Relaxed structures from a DFT study of a Si dangling bond (backed by two Si and one O) near the interface of HfO2/SiO2 on Si(001) (model 2)

They can include metastable forms and reference structures, such as a clean host or a free molecule. Learned potentials proposed many of the starting structures, and made any amorphous part.

A reaction's end (H5Hf33O130Si122, net moment 1 μB), relaxed in r2SCAN:
290
Lattice="10.8885 0 0 0 10.8885 0 -0.2638 -0.329 39.0348" pbc="T T T"
O 7.887 8.02 0.186
O 2.67 8.11 0.226
O 2.593 2.606 0.343
Si 8.963 9.206 0.549
Si 7.291 1.656 0.606
Si 1.594 6.921 0.563
Si 1.505 1.451 0.728
Si 8.897 3.475 0.697
Si 6.779 6.911 0.67
Si 3.771 9.229 0.719
Si 3.683 3.738 0.778
Si 10.713 8.047 1.716
Si 5.395 2.549 1.837
Si 10.692 2.566 1.933
Si 7.958 5.268 1.902
Si 2.553 5.347 2.042
Si 2.598 10.759 2.034
Si 8.02 10.793 2.021
Si 5.293 8.068 2.056
Si 9.388 6.675 3.188
Si 4.014 1.244 3.303
Si 1.125 3.983 3.311
Si 6.613 3.952 3.31
Si 1.138 9.372 3.251
Si 9.435 1.191 3.372
Si 3.942 6.672 3.383
Si 6.617 9.474 3.376
Si 2.569 2.62 4.612
Si 8.028 8.043 4.609
Si 8.012 2.591 4.651
Si 5.277 5.293 4.713
Si 10.683 5.347 4.663
Si 2.522 8.045 4.651
Si 10.753 10.717 4.71
Si 5.268 10.79 4.75
Si 1.23 1.243 6.004
Si 3.884 3.962 6.048
Si 9.34 3.97 6.026
Si 1.177 6.686 6.021
Si 6.656 6.693 6.005
Si 3.874 9.405 6.041
Si 9.352 9.384 6.041
Si 6.652 1.263 6.055
Si 5.267 2.613 7.392
Si 10.727 2.599 7.362
Si 2.531 5.343 7.403
Si 7.983 5.331 7.384
Si 5.266 8.04 7.375
Si 10.714 8.029 7.391
Si 2.543 10.78 7.401
Si 7.99 10.763 7.401
Si 3.918 1.243 8.744
Si 9.351 1.253 8.747
Si 1.174 3.967 8.749
Si 6.607 3.993 8.748
Si 9.338 6.686 8.745
Si 1.17 9.41 8.741
Si 3.899 6.708 8.775
Si 6.616 9.399 8.757
Si 2.567 2.616 10.085
Si 7.972 2.632 10.097
Si 5.26 5.339 10.131
Si 10.673 5.319 10.099
Si 7.982 8.036 10.118
Si 2.543 8.103 10.138
Si 10.672 10.73 10.093
Si 5.257 10.77 10.111
Si 1.179 1.218 11.359
Si 6.617 1.252 11.447
Si 1.125 6.715 11.42
Si 3.928 3.952 11.487
Si 9.29 4.011 11.493
Si 6.629 6.691 11.504
Si 9.307 9.399 11.51
Si 3.908 9.473 11.539
Si 10.692 2.541 12.671
Si 2.507 5.357 12.726
Si 7.928 -0.095 12.844
Si 2.504 -0.002 12.853
Si 5.305 2.578 12.868
Si 7.934 5.343 12.949
Si 10.665 8.014 12.863
Si 5.307 8.087 12.861
Si 1.128 3.928 13.931
Si 9.367 1.256 14.116
Si 3.874 6.691 14.084
Si 1.169 9.431 14.128
Si 3.824 1.4 14.285
Si 6.612 3.905 14.334
Si 9.286 6.729 14.349
Si 6.577 9.504 14.311
Si 10.491 4.948 15.346
Si 4.856 5.059 15.404
Si 2.732 8.247 15.391
Si 10.546 10.617 15.436
Si 8.303 2.724 15.602
Si 4.849 10.587 15.593
Si 8.221 8.477 15.679
Si 3.516 3.175 15.906
O 3.808 9.364 15.922
O 9.382 3.908 15.953
O 9.435 9.528 15.989
H 0.279 0.37 16.627
H 2.196 3.27 16.571
O 0.548 5.343 16.592
H 5.262 5.59 16.737
O 2.089 7.53 16.702
O 8.036 1.911 16.998
O 5.207 0.292 17.082
O 4.603 2.818 17.126
O 7.582 8.24 17.184
Si 1.226 6.444 17.508
Si 4.953 1.574 18.061
O 0.015 7.238 18.22
Si 7.823 1.336 18.509
O 2.184 5.597 18.515
O 7.869 10.592 18.485
Si 7.658 9 18.621
O 6.307 1.763 18.928
O 3.705 1.455 19.135
O 3.954 7.382 19.082
O 4.166 9.909 19.405
O 8.903 1.954 19.532
O 8.898 8.401 19.491
O 6.362 8.54 19.504
Si 10.403 7.795 19.636
Si 3.125 6.134 19.704
Si 4.793 8.507 19.881
Si 3.69 0.295 20.245
O 4.236 5.118 20.256
O 0.629 8.71 20.297
O 10.625 3.762 20.604
O 10.063 6.505 20.614
Si 9.796 2.366 20.843
O 6.845 5.763 20.788
O 2.086 6.512 20.923
O 2.291 -0.147 20.979
O -0.048 1.11 21.082
Si 5.473 5.08 21.301
O 4.31 8.331 21.439
O 4.652 0.636 21.484
O 5.623 3.53 21.695
Hf 8.337 6.662 21.713
Hf 2.017 8.459 21.741
O 7.069 10.438 21.727
Hf 0.348 5.209 21.872
Si 1.118 0.498 21.996
O 8.855 2.442 22.174
O 9.193 8.601 22.256
Si 5.77 0.189 22.516
O 6.902 7.927 22.651
Si 7.789 9.325 22.678
O 0.768 9.959 22.732
O 9.261 5.399 22.845
O 5.135 5.734 22.809
O 1.762 1.523 23.016
O 0.643 7.318 23.003
O 0.079 3.674 23.104
O 2.125 4.994 23.173
O 6.153 1.462 23.459
O 2.993 8.159 23.546
Hf 5.47 3.488 23.633
Hf 4.996 7.686 23.636
O 5.469 9.954 23.685
Hf 9.18 3.31 23.93
Hf 10.436 8.836 24.072
O 8.218 10.035 24.071
Hf 1.698 3.164 24.17
O 3.755 2.76 24.344
O 7.258 3.964 24.288
Hf 2.026 6.541 24.509
O 9.009 7.703 25.007
Hf 6.751 0.342 25.229
O -0.058 2.389 25.244
O 3.889 6.51 25.198
O 8.329 1.831 25.265
O 6.215 7.467 25.301
O 0.708 5.204 25.381
O 0.136 10.239 25.448
O 0.717 7.81 25.647
O 5.281 4.311 25.892
O 9.158 4.457 25.931
Hf 10.024 6.314 26.145
O 5.899 1.896 26.156
O 2.12 3.326 26.181
Hf 9.858 0.812 26.299
Hf 3.983 2.658 26.45
Hf 7.239 3.557 26.411
O 5.769 9.98 26.447
Hf 7.539 8.518 26.482
O 8.268 10.445 26.55
Hf 5.226 6.229 26.773
Hf 0.28 3.685 27.044
O 3.368 0.86 27.208
Hf 1.266 9.434 27.19
O 3.141 8.699 27.293
O 6.92 5.2 27.54
O 9 7.513 27.508
O 9.761 2.312 27.694
O 0.085 0.032 27.91
O -0.115 5.531 27.893
O 6.285 7.728 27.87
Hf 4.559 10.047 28.14
O 3.864 6.083 28.247
O 7.272 2.76 28.319
O 3.898 3.354 28.356
O 1.153 2.662 28.534
O 0.791 8.029 28.516
O 6.5 10.047 29.102
Hf 2.869 1.695 29.166
Hf 2.769 7.589 29.249
O 2.382 10.195 29.184
Hf 9.959 7.099 29.314
O 4.67 0.794 29.395
Hf 10.511 1.355 29.459
Hf 7.2 4.456 29.536
O 8.635 0.703 29.634
Hf 6.638 1.234 29.578
O 4.457 8.547 29.668
O 8.91 5.408 29.757
Hf 6.408 8.054 29.924
Hf 4.136 4.64 30.014
O 5.937 5.962 30
O 8.545 8.354 30.109
O 5.695 3.137 30.281
O 1.456 1.213 30.527
O 2.718 5.932 30.511
O 2.93 3.146 30.829
O 10.514 10.391 30.801
O 10.492 2.824 31.046
O -0.137 6.423 31.021
O 1.899 8.183 31.056
Hf 1.645 10.151 31.185
Hf 8.535 10.257 31.242
O 7.876 3.776 31.387
O 7.047 1.069 31.516
Hf 9.72 4.696 31.585
O 6.77 9.177 31.682
Hf 1.385 2.683 32.033
O 3.39 10.395 32.054
O 4.955 4.677 32.15
Hf 1.579 6.506 32.249
Hf 6.179 2.826 32.336
O 0.827 4.559 32.489
O 5.42 7.367 32.557
O 1.124 0.695 32.922
O 4.745 1.569 32.933
Si 4.768 5.966 33.146
Si 6.188 8.693 33.126
O 8.861 10.318 33.215
Si 4.201 0.106 33.303
O 9.009 5.388 33.278
O 3.208 6.23 33.36
O 0.595 7.607 33.57
O 5.281 9.866 33.768
O 6.607 3.316 34.193
O 7.412 8.396 34.154
Si 1.665 0.891 34.435
O 1.593 2.592 34.382
O 5.636 5.754 34.483
O 3.152 0.313 34.568
Si 8.547 9.516 34.587
Si 9.252 5.148 34.844
O 10.195 3.809 34.98
Si 0.048 7.648 35.074
Si 6.421 4.539 35.209
O 9.916 8.901 35.22
Si 0.803 3.559 35.513
O 10.059 6.361 35.51
O 0.742 0.386 35.647
O 1.635 4.898 35.742
O 7.895 4.989 35.699
O 7.882 10.384 35.803
O 1.345 7.553 36.081
O 5.496 4.256 36.505
Si 1.925 6.172 36.723
O 0.72 2.664 36.856
O 3.542 6.186 36.909
Si 0.2 1.13 36.992
O 9.486 1.098 37.069
Si 8.311 -0.005 37.276
Si 4.667 5.184 37.532
O 7.077 0.701 38.086
O 1.127 5.894 38.126
O 8.946 9.67 38.17
O 0.801 0.46 38.327
H 9.007 3.539 38.347
O 3.892 4.118 38.444
O 5.722 6.067 38.381
H 4.135 9.509 38.553

A reaction's end (H5Hf33O130Si122, net moment 1 μB), relaxed in HSE06:
290
Lattice="10.8885 0 0 0 10.8885 0 -0.2638 -0.329 39.0348" pbc="T T T"
O 7.956 7.974 0.214
O 2.733 8.067 0.286
O 2.672 2.572 0.374
Si 1.647 6.891 0.616
Si 9.021 9.167 0.571
Si 1.581 1.421 0.743
Si 7.359 1.622 0.658
Si 8.971 3.43 0.745
Si 6.839 6.875 0.685
Si 3.751 3.708 0.814
Si 3.842 9.184 0.753
Si 10.773 8.017 1.751
Si 5.466 2.516 1.867
Si 8.024 5.233 1.921
Si 10.774 2.523 1.968
Si 2.67 10.723 2.049
Si 2.618 5.306 2.08
Si 5.367 8.026 2.088
Si 8.093 10.75 2.053
Si 9.46 6.63 3.209
Si 4.093 1.198 3.319
Si 1.206 3.934 3.35
Si 6.694 3.911 3.331
Si 1.217 9.333 3.269
Si 9.521 1.139 3.395
Si 4.023 6.623 3.411
Si 6.697 9.426 3.406
Si 2.663 2.568 4.636
Si 8.111 7.995 4.632
Si 8.098 2.546 4.662
Si 5.363 5.244 4.733
Si 10.76 5.305 4.683
Si 2.603 8.003 4.664
Si 10.841 10.668 4.732
Si 5.346 10.747 4.767
Si 1.326 1.184 6.018
Si 9.427 3.919 6.04
Si 1.264 6.641 6.034
Si 6.747 6.636 6.02
Si 6.743 1.216 6.063
Si 3.986 3.904 6.07
Si 9.446 9.329 6.058
Si 3.959 9.354 6.053
Si 10.827 2.546 7.356
Si 5.38 2.564 7.418
Si 2.623 5.286 7.398
Si 8.077 5.28 7.4
Si 5.353 7.981 7.372
Si 10.809 7.981 7.414
Si 2.633 10.721 7.419
Si 8.083 10.715 7.399
Si 4.018 1.185 8.745
Si 9.458 1.199 8.733
Si 1.273 3.91 8.74
Si 6.715 9.335 8.736
Si 6.731 3.937 8.784
Si 3.992 6.64 8.765
Si 9.441 6.624 8.759
Si 1.268 9.352 8.773
Si 2.664 2.562 10.074
Si 8.14 2.586 10.115
Si 5.352 5.287 10.133
Si 10.784 5.25 10.101
Si 2.639 8.007 10.142
Si 8.078 7.984 10.108
Si 5.362 10.695 10.083
Si 10.758 10.691 10.102
Si 1.267 1.188 11.357
Si 6.76 1.172 11.374
Si 1.23 6.616 11.446
Si 4.014 3.898 11.478
Si 6.731 6.639 11.491
Si 9.4 9.341 11.505
Si 4.022 9.374 11.498
Si 9.476 3.941 11.554
Si 5.445 2.495 12.749
Si 2.592 10.776 12.747
Si 0.027 2.522 12.802
Si 2.602 5.27 12.781
Si 10.741 7.939 12.844
Si 8.031 10.745 12.828
Si 8.049 5.292 12.914
Si 5.422 8.034 12.86
Si 9.488 1.194 14.101
Si 3.971 1.251 14.079
Si 4.006 6.622 14.082
Si 1.275 9.35 14.069
Si 6.729 3.809 14.226
Si 1.373 3.851 14.228
Si 9.344 6.691 14.343
Si 6.664 9.482 14.308
Si 4.959 4.89 15.299
Si 3.391 3.113 15.413
Si 10.538 4.935 15.371
Si 2.813 8.167 15.357
Si 10.66 10.538 15.388
Si 8.379 2.667 15.535
Si 4.876 10.54 15.528
Si 8.282 8.462 15.677
O 9.414 3.875 15.89
O 3.877 9.293 15.886
O 9.542 9.468 15.965
O 2.084 7.471 16.632
H 5.263 5.242 16.714
O 0.436 5.352 16.712
O 8.057 1.9 16.935
O 5.058 0.398 16.975
O 3.806 2.709 16.979
O 7.579 8.33 17.169
Si 1.187 6.485 17.52
H 0.661 1.892 17.744
Si 4.654 1.68 17.894
H 0.723 2.592 17.995
O 0.024 7.364 18.209
Si 7.615 1.46 18.432
O 2.131 5.638 18.534
O 7.584 10.711 18.497
O 6.09 2.06 18.585
Si 7.581 9.101 18.602
O 3.6 1.486 19.138
O 3.905 7.42 19.073
O 8.884 8.594 19.43
O 4.138 9.952 19.392
O 8.647 2.029 19.547
O 6.319 8.546 19.487
Si 10.343 7.9 19.606
Si 3.072 6.184 19.711
Si 4.747 8.543 19.868
Si 3.629 0.326 20.23
O 4.17 5.16 20.263
O 0.566 8.78 20.308
O 10.47 3.796 20.576
O 9.962 6.596 20.559
Si 9.647 2.394 20.807
O 6.774 5.798 20.774
O 2.021 6.574 20.91
O 2.22 -0.111 20.951
O 10.728 1.148 21.003
Si 5.412 5.11 21.294
O 4.244 8.372 21.418
O 4.584 0.669 21.471
O 5.571 3.563 21.684
Hf 8.257 6.712 21.688
Hf 1.956 8.512 21.727
Hf 0.242 5.242 21.827
O 6.988 10.472 21.753
Si 1.013 0.547 21.926
O 8.778 2.443 22.183
O 9.095 8.653 22.265
Si 5.677 0.211 22.525
O 6.815 7.948 22.638
Si 7.684 9.349 22.7
O 0.682 10.022 22.702
O 9.194 5.449 22.793
O 5.076 5.751 22.805
O 1.656 1.59 22.93
O 0.575 7.363 22.981
O -0.007 3.726 23.08
O 2.029 5.027 23.135
O 6.053 1.482 23.471
O 2.92 8.184 23.526
Hf 5.406 3.536 23.62
Hf 4.921 7.723 23.634
O 5.364 9.968 23.672
Hf 9.114 3.326 23.924
Hf 10.385 8.857 24.043
Hf 1.615 3.196 24.131
O 8.073 10.018 24.119
O 3.681 2.82 24.324
O 7.199 3.982 24.277
Hf 1.963 6.564 24.476
O 8.963 7.719 24.981
Hf 6.68 0.396 25.241
O -0.129 2.414 25.213
O 3.82 6.555 25.188
O 8.269 1.858 25.27
O 6.146 7.518 25.287
O 0.656 5.228 25.37
O 0.059 10.246 25.438
O 0.661 7.827 25.617
O 5.224 4.378 25.863
O 9.098 4.484 25.911
O 5.83 1.968 26.142
Hf 9.978 6.34 26.133
O 2.045 3.334 26.15
Hf 9.809 0.835 26.299
Hf 3.927 2.753 26.424
Hf 7.176 3.604 26.4
Hf 7.52 8.563 26.428
O 5.71 10.045 26.452
O 8.214 10.494 26.56
Hf 5.175 6.299 26.768
Hf 0.225 3.707 27.03
O 3.096 8.8 27.235
Hf 1.198 9.422 27.175
O 3.35 0.984 27.274
O 6.846 5.231 27.536
O 8.979 7.563 27.481
O 9.739 2.323 27.69
O 6.294 7.774 27.832
O 0.073 0.061 27.893
O 10.694 5.537 27.873
Hf 4.491 10.133 28.14
O 7.238 2.8 28.308
O 3.875 3.511 28.33
O 3.836 6.212 28.263
O 1.115 2.724 28.541
O 0.75 7.996 28.48
O 6.466 10.127 29.082
Hf 2.902 1.903 29.184
O 2.32 10.03 29.213
Hf 9.925 7.113 29.305
Hf 2.724 7.728 29.287
O 4.612 0.844 29.442
Hf 10.519 1.379 29.458
Hf 7.17 4.493 29.527
Hf 6.61 1.275 29.581
O 4.47 8.617 29.64
O 8.62 0.768 29.663
O 8.873 5.443 29.768
Hf 6.418 8.14 29.865
Hf 4.137 4.795 30.02
O 5.94 6.038 29.994
O 8.554 8.429 30.079
O 5.654 3.205 30.268
O 1.514 1.253 30.499
O 2.722 6.053 30.538
O 2.902 3.284 30.818
O 10.507 10.488 30.818
O 10.5 2.843 31.049
O -0.161 6.428 31.013
O 1.81 8.229 31.107
Hf 1.637 10.198 31.202
Hf 8.528 10.315 31.263
O 7.85 3.794 31.369
O 7.005 1.107 31.519
Hf 9.699 4.708 31.584
O 6.786 9.175 31.68
Hf 1.387 2.728 32.031
O 4.958 4.762 32.144
O 3.378 10.386 32.086
Hf 6.14 2.88 32.322
Hf 1.548 6.528 32.268
O 0.799 4.58 32.494
O 5.354 7.445 32.646
O 1.146 0.757 32.927
O 4.673 1.635 32.873
Si 6.182 8.75 33.138
Si 4.741 6.017 33.181
O 8.856 10.343 33.236
Si 4.197 0.161 33.292
O 9.011 5.36 33.298
O 3.173 6.226 33.38
O 0.577 7.59 33.617
O 5.33 9.977 33.751
O 6.558 3.326 34.188
O 7.398 8.439 34.171
Si 1.684 0.938 34.444
O 1.596 2.63 34.404
O 5.612 5.764 34.505
O 3.172 0.369 34.574
Si 8.548 9.536 34.606
Si 9.243 5.14 34.867
O 10.195 3.816 35.029
Si 0.031 7.64 35.115
Si 6.396 4.541 35.214
O 9.91 8.903 35.233
O 10.024 6.364 35.541
O 0.771 0.405 35.65
Si 0.804 3.57 35.551
O 7.876 4.969 35.699
O 1.63 4.906 35.79
O 7.906 10.394 35.84
O 1.322 7.542 36.13
O 5.486 4.258 36.516
Si 1.928 6.172 36.771
O 0.737 2.661 36.883
Si 0.243 1.121 37.014
O 3.545 6.179 36.958
O 9.535 1.065 37.116
Si 8.354 -0.029 37.315
Si 4.687 5.185 37.563
O 7.132 0.674 38.139
O 1.148 5.887 38.178
O 8.987 9.636 38.194
O 0.871 0.452 38.335
H 9.078 3.485 38.394
O 5.761 6.057 38.399
O 3.948 4.113 38.494
H 4.202 9.445 38.576

A reaction's end (H5Hf33O130Si122, net moment 1 μB), relaxed in HSE06:
290
Lattice="10.8885 0 0 0 10.8885 0 -0.2638 -0.329 39.0348" pbc="T T T"
O 7.904 8.01 0.215
O 2.672 8.111 0.272
O 2.613 2.606 0.377
Si 7.309 1.652 0.639
Si 1.599 6.924 0.602
Si 8.973 9.198 0.573
Si 1.526 1.45 0.745
Si 8.909 3.468 0.734
Si 6.791 6.907 0.689
Si 3.78 9.225 0.747
Si 3.701 3.736 0.807
Si 10.719 8.045 1.746
Si 5.411 2.543 1.861
Si 7.967 5.265 1.925
Si 10.709 2.557 1.954
Si 8.033 10.784 2.044
Si 2.565 5.342 2.067
Si 5.305 8.062 2.075
Si 2.61 10.756 2.056
Si 9.398 6.667 3.208
Si 4.029 1.238 3.32
Si 6.627 3.946 3.329
Si 1.138 3.975 3.328
Si 1.15 9.369 3.27
Si 9.452 1.181 3.387
Si 3.957 6.665 3.402
Si 6.629 9.466 3.393
Si 2.584 2.612 4.623
Si 8.039 8.035 4.622
Si 8.028 2.582 4.66
Si 5.29 5.284 4.728
Si 10.694 5.337 4.674
Si 2.535 8.039 4.661
Si 10.767 10.709 4.726
Si 5.28 10.781 4.762
Si 1.245 1.234 6.011
Si 9.353 3.96 6.034
Si 1.19 6.676 6.026
Si 6.669 6.684 6.013
Si 3.887 9.396 6.049
Si 9.364 9.374 6.05
Si 6.667 1.254 6.06
Si 3.896 3.953 6.057
Si 5.28 2.602 7.392
Si 10.742 2.588 7.363
Si 2.543 5.334 7.405
Si 7.996 5.321 7.387
Si 5.277 8.028 7.376
Si 10.726 8.017 7.393
Si 2.555 10.77 7.404
Si 8.002 10.753 7.403
Si 3.933 1.231 8.742
Si 9.365 1.242 8.742
Si 1.188 3.956 8.745
Si 6.619 3.981 8.744
Si 9.352 6.674 8.744
Si 1.183 9.397 8.737
Si 3.91 6.697 8.772
Si 6.629 9.386 8.753
Si 2.581 2.604 10.077
Si 7.985 2.62 10.087
Si 5.27 5.326 10.122
Si 10.687 5.305 10.091
Si 7.994 8.023 10.111
Si 2.555 8.091 10.13
Si 10.683 10.716 10.083
Si 5.27 10.755 10.102
Si 1.192 1.202 11.341
Si 6.633 1.235 11.429
Si 1.139 6.7 11.407
Si 3.942 3.937 11.477
Si 9.303 3.997 11.479
Si 6.639 6.676 11.49
Si 9.319 9.386 11.499
Si 3.921 9.458 11.528
Si 10.701 2.521 12.647
Si 2.524 5.346 12.708
Si 7.94 -0.109 12.828
Si 2.514 -0.017 12.831
Si 5.323 2.559 12.845
Si 10.675 7.998 12.842
Si 5.319 8.07 12.844
Si 7.945 5.328 12.928
Si 1.124 3.923 13.898
Si 9.383 1.239 14.097
Si 3.889 6.672 14.069
Si 1.183 9.413 14.101
Si 3.842 1.379 14.251
Si 6.633 3.882 14.307
Si 9.288 6.719 14.322
Si 6.588 9.486 14.289
Si 10.489 4.944 15.315
Si 4.876 5.029 15.369
Si 2.741 8.231 15.369
Si 10.561 10.596 15.408
Si 8.325 2.71 15.582
Si 4.858 10.569 15.557
Si 8.232 8.463 15.654
Si 3.53 3.152 15.859
O 9.388 3.903 15.927
O 3.816 9.35 15.885
O 9.449 9.508 15.952
H 2.196 3.263 16.492
O 0.557 5.343 16.549
H 0.294 0.344 16.602
H 5.281 5.552 16.704
O 2.085 7.528 16.68
O 5.221 0.277 17.04
O 8.069 1.894 16.978
O 4.594 2.795 17.094
O 7.6 8.23 17.163
Si 1.231 6.432 17.477
Si 4.962 1.553 18.02
O 0.019 7.211 18.201
Si 7.838 1.318 18.483
O 2.19 5.573 18.471
O 7.885 10.574 18.47
Si 7.663 8.985 18.6
O 6.319 1.748 18.877
O 3.985 7.322 19.024
O 3.719 1.42 19.093
O 4.123 9.862 19.342
O 8.908 1.925 19.52
O 8.887 8.365 19.483
O 6.352 8.544 19.47
Si 10.402 7.77 19.611
Si 3.138 6.094 19.661
Si 4.779 8.476 19.821
Si 3.693 0.256 20.195
O 4.237 5.077 20.228
O 0.618 8.688 20.275
O 10.626 3.724 20.588
O 10.064 6.489 20.596
Si 9.801 2.331 20.832
O 6.842 5.725 20.768
O 2.3 -0.167 20.947
O 2.092 6.482 20.87
O -0.038 1.08 21.071
Si 5.471 5.037 21.274
O 4.679 0.582 21.414
O 4.271 8.296 21.367
O 5.629 3.492 21.675
Hf 8.329 6.641 21.675
Hf 2.035 8.42 21.689
Hf 0.339 5.175 21.849
O 7.076 10.417 21.805
Si 1.132 0.467 21.973
O 8.865 2.399 22.163
O 9.156 8.607 22.319
Si 5.719 0.128 22.522
O 6.866 7.861 22.609
Si 7.721 9.26 22.743
O 0.793 9.922 22.706
O 9.249 5.368 22.791
O 5.125 5.677 22.786
O 1.768 1.489 23
O 0.649 7.267 22.967
O 0.069 3.651 23.093
O 2.111 4.951 23.148
O 6.058 1.399 23.487
O 2.974 8.092 23.492
Hf 5.456 3.496 23.611
Hf 4.978 7.668 23.621
O 5.342 9.859 23.613
Hf 9.172 3.281 23.914
Hf 10.493 8.767 24.036
Hf 1.68 3.126 24.156
O 7.993 9.872 24.215
O 7.249 3.923 24.27
O 3.746 2.791 24.35
Hf 2.038 6.494 24.481
O 9.045 7.648 24.956
O -0.072 2.364 25.228
O 3.886 6.519 25.197
Hf 6.715 0.379 25.268
O 8.324 1.81 25.253
O 6.207 7.474 25.267
O 0.712 5.176 25.372
O 0.083 10.185 25.436
O 0.74 7.77 25.608
O 5.291 4.361 25.875
O 9.152 4.443 25.901
Hf 10.041 6.292 26.133
O 5.888 1.954 26.176
O 2.099 3.297 26.168
Hf 9.854 0.794 26.305
Hf 3.99 2.748 26.444
Hf 7.236 3.585 26.406
Hf 7.603 8.542 26.366
O 5.728 10.027 26.442
O 8.249 10.481 26.594
Hf 5.245 6.286 26.777
Hf 0.269 3.665 27.033
O 3.136 8.794 27.231
Hf 1.238 9.388 27.18
O 3.406 0.98 27.292
O 6.917 5.218 27.536
O 9.053 7.556 27.454
O 9.775 2.29 27.691
O 6.378 7.769 27.803
O 0.119 0.033 27.896
O -0.156 5.495 27.879
Hf 4.526 10.132 28.137
O 7.279 2.789 28.32
O 3.916 3.512 28.344
O 3.892 6.208 28.266
O 1.152 2.697 28.549
O 0.799 7.957 28.479
O 6.502 10.129 29.077
Hf 2.948 1.903 29.201
O 2.352 9.999 29.219
Hf 9.963 7.094 29.296
Hf 2.771 7.718 29.293
O 4.644 0.83 29.465
Hf 10.558 1.357 29.464
Hf 7.207 4.481 29.533
Hf 6.643 1.266 29.592
O 4.521 8.606 29.625
O 8.654 0.763 29.68
O 8.909 5.43 29.771
Hf 6.474 8.138 29.831
Hf 4.178 4.796 30.029
O 5.983 6.034 29.986
O 8.601 8.42 30.065
O 5.686 3.199 30.276
O 1.556 1.237 30.506
O 2.756 6.044 30.542
O 2.933 3.283 30.826
O 10.541 10.474 30.824
O 10.536 2.83 31.047
O -0.126 6.416 31.009
O 1.852 8.216 31.114
Hf 1.67 10.183 31.208
Hf 8.56 10.303 31.267
O 7.885 3.779 31.374
O 7.028 1.096 31.53
Hf 9.732 4.698 31.587
O 6.823 9.149 31.67
Hf 1.418 2.719 32.035
O 4.992 4.766 32.146
O 3.405 10.378 32.095
Hf 6.168 2.873 32.329
Hf 1.573 6.521 32.272
O 0.823 4.57 32.499
O 5.354 7.451 32.66
O 1.173 0.751 32.933
O 4.687 1.641 32.874
Si 6.203 8.748 33.129
Si 4.76 6.015 33.188
O 8.873 10.345 33.239
Si 4.222 0.164 33.296
O 9.023 5.361 33.29
O 3.19 6.205 33.389
O 0.584 7.59 33.606
O 5.367 9.988 33.741
O 6.566 3.321 34.2
O 7.415 8.434 34.166
O 1.613 2.627 34.41
Si 1.706 0.935 34.451
O 5.631 5.764 34.512
O 3.196 0.368 34.58
Si 8.555 9.538 34.606
Si 9.251 5.14 34.86
O 10.204 3.815 35.014
Si 0.035 7.644 35.104
Si 6.406 4.539 35.223
O 9.917 8.908 35.234
Si 0.81 3.57 35.545
O 10.031 6.366 35.531
O 0.785 0.406 35.655
O 7.89 4.965 35.7
O 1.629 4.91 35.788
O 7.899 10.397 35.832
O 1.325 7.552 36.118
O 5.489 4.265 36.524
Si 1.918 6.181 36.765
O 0.73 2.666 36.879
Si 0.231 1.128 37.006
O 3.534 6.189 36.954
O 9.521 1.079 37.092
Si 8.333 -0.006 37.305
Si 4.67 5.19 37.559
O 7.108 0.707 38.118
O 1.123 5.907 38.166
O 8.955 9.665 38.199
O 0.837 0.463 38.34
H 9.012 3.526 38.382
O 5.732 6.069 38.401
O 3.917 4.12 38.482
H 4.138 9.498 38.575
